Relaxed structures from a DFT study of C2H2 adsorbed on Si-terminated C49-TiSi2(021) (axes a < c < b)

They can include metastable forms and reference structures, such as a clean host or a free molecule. Learned potentials proposed many of the starting structures, and made any amorphous part.

A slab (C2H2Si60Ti30), relaxed in rev-vdW-DF2 with the first 50 atoms held:
94
Lattice="11.7086 0 0 -1.6479 11.592 0 0 0 25" pbc="T T F"
Si 1.822 2.099 6
Si 10.859 4.418 6
Si 8.188 6.736 6
Si 5.517 9.055 6
Si 2.845 11.373 6
Si 8.806 2.053 6.371
Si 6.135 4.371 6.371
Si 3.464 6.689 6.371
Si 0.793 9.008 6.371
Si 9.83 11.326 6.371
Ti 7.108 0.096 7.026
Ti 4.437 2.414 7.026
Ti 1.766 4.732 7.026
Ti -0.906 7.051 7.026
Ti 8.132 9.369 7.026
Ti 11.299 2.226 7.299
Ti 8.627 4.544 7.299
Ti 5.956 6.863 7.299
Ti 3.285 9.181 7.299
Ti 0.614 11.499 7.299
Si 9.6 0.269 7.954
Si 6.929 2.587 7.954
Si 4.258 4.906 7.954
Si 1.586 7.224 7.954
Si -1.085 9.543 7.954
Si 4.876 0.222 8.325
Si 2.205 2.541 8.325
Si -0.466 4.859 8.325
Si 8.571 7.177 8.325
Si 5.9 9.496 8.325
Si 0.732 0.844 9.162
Si 9.77 3.162 9.162
Si 7.098 5.481 9.162
Si 4.427 7.799 9.162
Si 1.756 10.117 9.162
Si 7.717 0.797 9.533
Si 5.045 3.115 9.533
Si 2.374 5.434 9.533
Si -0.297 7.752 9.533
Si 8.74 10.07 9.533
Ti 3.347 1.158 10.188
Ti 0.676 3.477 10.188
Ti 9.713 5.795 10.188
Ti 7.042 8.114 10.188
Ti 4.371 10.432 10.188
Ti 10.209 0.97 10.46
Ti 7.538 3.289 10.46
Ti 4.866 5.607 10.46
Ti 2.195 7.926 10.46
Ti -0.476 10.244 10.46
Si 5.843 1.335 11.142
Si 3.182 3.653 11.129
Si 0.499 5.971 11.142
Si 9.536 8.29 11.142
Si 6.863 10.62 11.129
Si 1.152 1.317 11.507
Si 10.165 3.641 11.52
Si 7.517 5.939 11.52
Si 4.837 8.281 11.507
Si 2.174 10.599 11.512
Si 8.712 1.942 12.325
Si 6.039 4.262 12.324
Si 3.367 6.59 12.315
Si 0.704 8.906 12.318
Si 9.745 11.216 12.315
Si 3.923 1.827 12.825
Si 1.313 4.13 12.766
Si 10.298 6.469 12.777
Si 7.599 8.836 12.766
Si 4.952 11.096 12.825
Ti 11.277 2.166 13.316
Ti 5.9 6.833 13.316
Ti 3.24 9.142 13.335
Ti 0.581 11.45 13.335
Ti 8.584 4.494 13.454
Ti 6.471 2.06 13.621
Ti 3.785 4.383 13.602
Ti 1.125 6.698 13.59
Ti 10.167 9.011 13.59
Ti 7.501 11.32 13.602
Si -0.548 4.747 14.305
Si 8.471 7.081 14.306
Si 4.801 0.135 14.365
Si 2.103 2.463 14.362
Si 5.837 9.384 14.362
Si 8.899 2.102 14.642
Si 6.171 4.471 14.641
Si 3.541 6.797 14.627
Si 0.87 9.097 14.631
Si 9.925 11.417 14.627
C 9.762 4.794 15.557
C 8.716 5.703 15.557
H 9.834 4.06 16.371
H 7.979 5.672 16.372

A slab (C2H2Si60Ti30), relaxed in rev-vdW-DF2 with the first 50 atoms held:
94
Lattice="11.7086 0 0 -1.6479 11.592 0 0 0 25" pbc="T T F"
Si 1.822 2.099 6
Si 10.859 4.418 6
Si 8.188 6.736 6
Si 5.517 9.055 6
Si 2.845 11.373 6
Si 8.806 2.053 6.371
Si 6.135 4.371 6.371
Si 3.464 6.689 6.371
Si 0.793 9.008 6.371
Si 9.83 11.326 6.371
Ti 7.108 0.096 7.026
Ti 4.437 2.414 7.026
Ti 1.766 4.732 7.026
Ti -0.906 7.051 7.026
Ti 8.132 9.369 7.026
Ti 11.299 2.226 7.299
Ti 8.627 4.544 7.299
Ti 5.956 6.863 7.299
Ti 3.285 9.181 7.299
Ti 0.614 11.499 7.299
Si 9.6 0.269 7.954
Si 6.929 2.587 7.954
Si 4.258 4.906 7.954
Si 1.586 7.224 7.954
Si -1.085 9.543 7.954
Si 4.876 0.222 8.325
Si 2.205 2.541 8.325
Si -0.466 4.859 8.325
Si 8.571 7.177 8.325
Si 5.9 9.496 8.325
Si 0.732 0.844 9.162
Si 9.77 3.162 9.162
Si 7.098 5.481 9.162
Si 4.427 7.799 9.162
Si 1.756 10.117 9.162
Si 7.717 0.797 9.533
Si 5.045 3.115 9.533
Si 2.374 5.434 9.533
Si -0.297 7.752 9.533
Si 8.74 10.07 9.533
Ti 3.347 1.158 10.188
Ti 0.676 3.477 10.188
Ti 9.713 5.795 10.188
Ti 7.042 8.114 10.188
Ti 4.371 10.432 10.188
Ti 10.209 0.97 10.46
Ti 7.538 3.289 10.46
Ti 4.866 5.607 10.46
Ti 2.195 7.926 10.46
Ti -0.476 10.244 10.46
Si 5.831 1.334 11.148
Si 3.174 3.65 11.133
Si 0.498 5.987 11.129
Si 9.532 8.29 11.133
Si 6.878 10.605 11.126
Si 1.147 1.316 11.522
Si 10.188 3.644 11.517
Si 7.517 5.958 11.515
Si 4.846 8.262 11.498
Si 2.146 10.601 11.514
Si 8.721 1.951 12.325
Si 6.045 4.259 12.318
Si 3.365 6.572 12.318
Si 9.739 11.216 12.322
Si 0.703 8.941 12.382
Si 5.018 11.082 12.748
Si 3.932 1.847 12.81
Si 1.245 4.179 12.773
Si 10.293 6.464 12.798
Si 7.609 8.77 12.823
Ti 8.581 4.495 13.339
Ti 5.906 6.798 13.329
Ti 3.281 9.121 13.271
Ti 11.264 2.177 13.357
Ti 0.566 11.483 13.44
Ti 6.47 2.042 13.599
Ti 3.789 4.372 13.617
Ti 1.113 6.718 13.614
Ti 10.144 8.986 13.575
Ti 7.484 11.318 13.604
Si 4.806 0.042 14.303
Si 2.066 2.527 14.326
Si -0.529 4.781 14.36
Si 8.497 7.067 14.35
Si 5.78 9.408 14.352
Si 8.891 2.15 14.643
Si 6.22 4.447 14.63
Si 3.547 6.795 14.629
Si 9.875 11.399 14.638
Si 0.935 9.064 14.761
C 3.426 0.129 15.567
C 0.917 10.652 15.756
H 3.328 1.018 16.205
H 0.159 10.711 16.549

A slab (C2H2Si60Ti30), relaxed in rev-vdW-DF2 with the first 50 atoms held:
94
Lattice="11.7086 0 0 -1.6479 11.592 0 0 0 25" pbc="T T F"
Si 1.822 2.099 6
Si 10.859 4.418 6
Si 8.188 6.736 6
Si 5.517 9.055 6
Si 2.845 11.373 6
Si 8.806 2.053 6.371
Si 6.135 4.371 6.371
Si 3.464 6.689 6.371
Si 0.793 9.008 6.371
Si 9.83 11.326 6.371
Ti 7.108 0.096 7.026
Ti 4.437 2.414 7.026
Ti 1.766 4.732 7.026
Ti -0.906 7.051 7.026
Ti 8.132 9.369 7.026
Ti 11.299 2.226 7.299
Ti 8.627 4.544 7.299
Ti 5.956 6.863 7.299
Ti 3.285 9.181 7.299
Ti 0.614 11.499 7.299
Si 9.6 0.269 7.954
Si 6.929 2.587 7.954
Si 4.258 4.906 7.954
Si 1.586 7.224 7.954
Si -1.085 9.543 7.954
Si 4.876 0.222 8.325
Si 2.205 2.541 8.325
Si -0.466 4.859 8.325
Si 8.571 7.177 8.325
Si 5.9 9.496 8.325
Si 0.732 0.844 9.162
Si 9.77 3.162 9.162
Si 7.098 5.481 9.162
Si 4.427 7.799 9.162
Si 1.756 10.117 9.162
Si 7.717 0.797 9.533
Si 5.045 3.115 9.533
Si 2.374 5.434 9.533
Si -0.297 7.752 9.533
Si 8.74 10.07 9.533
Ti 3.347 1.158 10.188
Ti 0.676 3.477 10.188
Ti 9.713 5.795 10.188
Ti 7.042 8.114 10.188
Ti 4.371 10.432 10.188
Ti 10.209 0.97 10.46
Ti 7.538 3.289 10.46
Ti 4.866 5.607 10.46
Ti 2.195 7.926 10.46
Ti -0.476 10.244 10.46
Si 5.847 1.333 11.137
Si 3.17 3.669 11.134
Si 0.491 5.963 11.101
Si 9.552 8.292 11.134
Si 6.862 10.613 11.137
Si 1.148 1.322 11.513
Si 10.188 3.644 11.519
Si 7.513 5.96 11.513
Si 4.837 8.287 11.527
Si 2.182 10.592 11.527
Si 8.71 1.942 12.319
Si 6.029 4.27 12.323
Si 9.745 11.207 12.323
Si 3.381 6.632 12.384
Si 0.748 8.918 12.385
Si 3.914 1.865 12.781
Si 1.247 4.119 12.793
Si 10.268 6.451 12.792
Si 7.661 8.774 12.781
Si 4.96 11.111 12.841
Ti 11.244 2.155 13.331
Ti 8.565 4.481 13.331
Ti 5.931 6.819 13.327
Ti 0.574 11.469 13.327
Ti 3.259 9.152 13.433
Ti 1.063 6.62 13.486
Ti 6.455 2.072 13.612
Ti 3.766 4.411 13.615
Ti 10.203 8.986 13.614
Ti 7.509 11.319 13.612
Si 4.758 0.196 14.319
Si -0.568 4.742 14.327
Si 5.891 9.374 14.319
Si 2.132 2.444 14.358
Si 8.486 7.091 14.358
Si 8.886 2.144 14.628
Si 6.2 4.49 14.638
Si 9.939 11.407 14.638
Si 3.303 6.74 14.786
Si 0.865 8.854 14.786
C 3.481 8.348 15.743
C 2.432 9.258 15.744
H 4.362 8.533 16.373
H 2.492 10.157 16.372

A slab (C2H2Si60Ti30), relaxed in rev-vdW-DF2 with the first 50 atoms held:
94
Lattice="11.7086 0 0 -1.6479 11.592 0 0 0 25" pbc="T T F"
Si 1.822 2.099 6
Si 10.859 4.418 6
Si 8.188 6.736 6
Si 5.517 9.055 6
Si 2.845 11.373 6
Si 8.806 2.053 6.371
Si 6.135 4.371 6.371
Si 3.464 6.689 6.371
Si 0.793 9.008 6.371
Si 9.83 11.326 6.371
Ti 7.108 0.096 7.026
Ti 4.437 2.414 7.026
Ti 1.766 4.732 7.026
Ti -0.906 7.051 7.026
Ti 8.132 9.369 7.026
Ti 11.299 2.226 7.299
Ti 8.627 4.544 7.299
Ti 5.956 6.863 7.299
Ti 3.285 9.181 7.299
Ti 0.614 11.499 7.299
Si 9.6 0.269 7.954
Si 6.929 2.587 7.954
Si 4.258 4.906 7.954
Si 1.586 7.224 7.954
Si -1.085 9.543 7.954
Si 4.876 0.222 8.325
Si 2.205 2.541 8.325
Si -0.466 4.859 8.325
Si 8.571 7.177 8.325
Si 5.9 9.496 8.325
Si 0.732 0.844 9.162
Si 9.77 3.162 9.162
Si 7.098 5.481 9.162
Si 4.427 7.799 9.162
Si 1.756 10.117 9.162
Si 7.717 0.797 9.533
Si 5.045 3.115 9.533
Si 2.374 5.434 9.533
Si -0.297 7.752 9.533
Si 8.74 10.07 9.533
Ti 3.347 1.158 10.188
Ti 0.676 3.477 10.188
Ti 9.713 5.795 10.188
Ti 7.042 8.114 10.188
Ti 4.371 10.432 10.188
Ti 10.209 0.97 10.46
Ti 7.538 3.289 10.46
Ti 4.866 5.607 10.46
Ti 2.195 7.926 10.46
Ti -0.476 10.244 10.46
Si 5.867 1.328 11.13
Si 3.16 3.677 11.13
Si 0.507 5.969 11.146
Si 9.54 8.294 11.135
Si 6.862 10.616 11.146
Si 1.101 1.3 11.479
Si 10.186 3.624 11.509
Si 7.521 5.968 11.502
Si 4.826 8.276 11.509
Si 2.156 10.547 11.479
Si 8.687 1.952 12.335
Si 6.063 4.287 12.341
Si 3.382 6.556 12.336
Si 0.694 8.868 12.322
Si 9.706 11.209 12.322
Si 3.917 1.816 12.601
Si 10.304 6.469 12.812
Si 7.625 8.794 12.812
Si 1.297 4.13 12.894
Si 4.929 11.14 12.897
Ti 0.541 11.415 13.233
Ti 8.615 4.499 13.315
Ti 5.913 6.843 13.316
Ti 11.253 2.178 13.368
Ti 3.244 9.13 13.369
Ti 1.136 6.676 13.62
Ti 10.164 9.013 13.615
Ti 7.473 11.339 13.62
Ti 6.402 2.113 13.657
Ti 3.863 4.313 13.662
Si 4.584 0.11 14.316
Si 2.125 2.235 14.313
Si -0.553 4.776 14.368
Si 8.496 7.091 14.367
Si 5.83 9.399 14.368
Si 8.866 2.173 14.648
Si 6.349 4.615 14.647
Si 3.575 6.764 14.649
Si 0.875 9.11 14.642
Si 9.921 11.422 14.642
C 4.73 1.653 15.371
C 3.623 2.603 15.374
H 5.437 1.73 16.212
H 3.59 3.31 16.219

A slab (C2H2Si60Ti30), relaxed in rev-vdW-DF2 with the first 50 atoms held:
94
Lattice="11.7086 0 0 -1.6479 11.592 0 0 0 25" pbc="T T F"
Si 1.822 2.099 6
Si 10.859 4.418 6
Si 8.188 6.736 6
Si 5.517 9.055 6
Si 2.845 11.373 6
Si 8.806 2.053 6.371
Si 6.135 4.371 6.371
Si 3.464 6.689 6.371
Si 0.793 9.008 6.371
Si 9.83 11.326 6.371
Ti 7.108 0.096 7.026
Ti 4.437 2.414 7.026
Ti 1.766 4.732 7.026
Ti -0.906 7.051 7.026
Ti 8.132 9.369 7.026
Ti 11.299 2.226 7.299
Ti 8.627 4.544 7.299
Ti 5.956 6.863 7.299
Ti 3.285 9.181 7.299
Ti 0.614 11.499 7.299
Si 9.6 0.269 7.954
Si 6.929 2.587 7.954
Si 4.258 4.906 7.954
Si 1.586 7.224 7.954
Si -1.085 9.543 7.954
Si 4.876 0.222 8.325
Si 2.205 2.541 8.325
Si -0.466 4.859 8.325
Si 8.571 7.177 8.325
Si 5.9 9.496 8.325
Si 0.732 0.844 9.162
Si 9.77 3.162 9.162
Si 7.098 5.481 9.162
Si 4.427 7.799 9.162
Si 1.756 10.117 9.162
Si 7.717 0.797 9.533
Si 5.045 3.115 9.533
Si 2.374 5.434 9.533
Si -0.297 7.752 9.533
Si 8.74 10.07 9.533
Ti 3.347 1.158 10.188
Ti 0.676 3.477 10.188
Ti 9.713 5.795 10.188
Ti 7.042 8.114 10.188
Ti 4.371 10.432 10.188
Ti 10.209 0.97 10.46
Ti 7.538 3.289 10.46
Ti 4.866 5.607 10.46
Ti 2.195 7.926 10.46
Ti -0.476 10.244 10.46
Si 5.843 1.336 11.139
Si 3.172 3.654 11.136
Si 0.5 5.973 11.136
Si 9.56 8.283 11.123
Si 6.858 10.619 11.109
Si 1.147 1.32 11.53
Si 10.19 3.65 11.508
Si 7.514 5.948 11.507
Si 4.81 8.249 11.491
Si 2.16 10.581 11.525
Si 8.723 1.961 12.326
Si 6.037 4.256 12.317
Si 3.359 6.579 12.335
Si 9.744 11.213 12.31
Si 0.671 8.906 12.352
Si 7.629 8.754 12.659
Si 3.918 1.819 12.82
Si 1.254 4.15 12.812
Si 10.288 6.464 12.818
Si 4.975 11.114 12.828
Ti 11.239 2.203 13.344
Ti 8.579 4.484 13.323
Ti 5.921 6.793 13.321
Ti 3.265 9.142 13.385
Ti 0.545 11.427 13.382
Ti 6.461 2.048 13.612
Ti 3.788 4.373 13.608
Ti 1.11 6.692 13.617
Ti 7.548 11.318 13.603
Ti 10.031 9.019 13.652
Si 8.438 7.04 14.306
Si 5.887 9.284 14.305
Si 4.801 0.13 14.371
Si 2.133 2.471 14.38
Si -0.553 4.774 14.367
Si 8.889 2.154 14.641
Si 6.215 4.456 14.634
Si 3.547 6.784 14.656
Si 0.832 9.099 14.669
Si 9.939 11.517 14.666
C 8.622 9.995 15.24
C 7.167 10.105 15.403
H 9.104 9.99 16.24
H 6.806 10.515 16.355
